Relaxed surfaces of Al (P4132)

Miller indices refer to the conventional cell with roughly a = 6.9 Å. A slab's termination, or an adsorbate's site, needn't be the most stable one. Unless it was free, the lattice is the bulk crystal's, which may come from another functional.

A (210) slab (Al80), relaxed in r2SCAN:
80
Lattice="6.9031 0 0 0 15.4358 0 0 0 25.9358" pbc="T T F"
Al 6.386 14.424 6.931
Al 3.859 0.074 7.166
Al 2.789 2.695 7.246
Al 6.61 11.749 7.337
Al 2.106 13.292 7.569
Al 5.589 9.09 7.68
Al 3.686 10.93 7.756
Al 0.532 7.104 7.941
Al 1.255 0.582 8.01
Al 4.835 4.006 8.382
Al 1.315 9.775 8.445
Al 2.218 5.115 8.511
Al 4.729 13.232 8.62
Al 0.478 3.031 8.734
Al 4.513 6.772 8.802
Al 5.569 0.59 9.255
Al 0.349 13.795 9.697
Al 3.012 14.951 9.735
Al 3.105 2.268 9.908
Al 5.937 11.052 9.853
Al 3.828 9.285 10.04
Al 6.636 5.49 10.116
Al 6.492 8.303 10.125
Al 2.626 12.074 10.096
Al 2.119 7.14 10.516
Al 5.633 2.877 10.815
Al 3.754 4.812 10.823
Al 0.838 0.936 10.899
Al 1.365 9.886 11.179
Al 4.81 13.365 11.377
Al 1.359 3.681 11.498
Al 4.789 7.076 11.672
Al 4.362 0.633 11.936
Al 0.376 12.187 11.938
Al 2.1 14.167 12.042
Al 5.553 9.799 12.328
Al 6.035 4.906 12.835
Al 0.396 7.628 12.78
Al 3.074 8.725 12.786
Al 3.109 11.512 12.784
Al 6.526 2.08 13.15
Al 2.583 5.899 13.101
Al 3.848 3.177 13.156
Al 6.561 14.729 13.152
Al 2.101 1.006 13.608
Al 5.552 12.074 13.894
Al 0.91 10.172 13.999
Al 3.827 14.053 13.998
Al 1.338 3.729 14.264
Al 4.811 7.124 14.437
Al 1.358 12.876 14.559
Al 4.817 0.92 14.757
Al 4.29 9.869 15.037
Al 0.302 5.993 15.113
Al 2.182 7.928 15.121
Al 5.571 3.665 15.42
Al 3.041 2.502 15.811
Al 3.184 5.315 15.819
Al 6.077 14.167 15.84
Al 0.377 1.52 15.896
Al 6.557 8.537 16.028
Al 2.485 15.188 16.083
Al 6.463 11.29 16.201
Al 3.8 12.446 16.239
Al 2.118 10.215 16.68
Al 1.061 4.033 17.134
Al 3.929 7.774 17.201
Al 1.277 13.009 17.316
Al 5.669 5.69 17.425
Al 4.766 1.03 17.491
Al 1.383 6.799 17.553
Al 4.707 10.223 17.926
Al 3.984 3.701 17.995
Al 0.234 15.311 18.18
Al 2.138 1.715 18.255
Al 5.557 12.949 18.367
Al 3.158 14.492 18.599
Al 6.241 8.11 18.69
Al 0.407 10.731 18.77
Al 2.934 11.817 19.005
